Relaxed crystal structures

Mg3Si2 (P4/mbm), relaxed in r2SCAN:
{"group": "P4/mbm", "cell": {"a": 6.885, "c": 4.013}, "sites": [["Mg", "2a", 0, 0, 0], ["Mg", "4h", 0.1772, 0.6772, 0.5], ["Si", "4g", 0.3803, 0.8803, 0]]}

Mg3Si2 (P4/mbm), relaxed in revTPSS:
{"group": "P4/mbm", "cell": {"a": 6.891, "c": 4.006}, "sites": [["Mg", "2a", 0, 0, 0], ["Mg", "4h", 0.1748, 0.6748, 0.5], ["Si", "4g", 0.3791, 0.8791, 0]]}
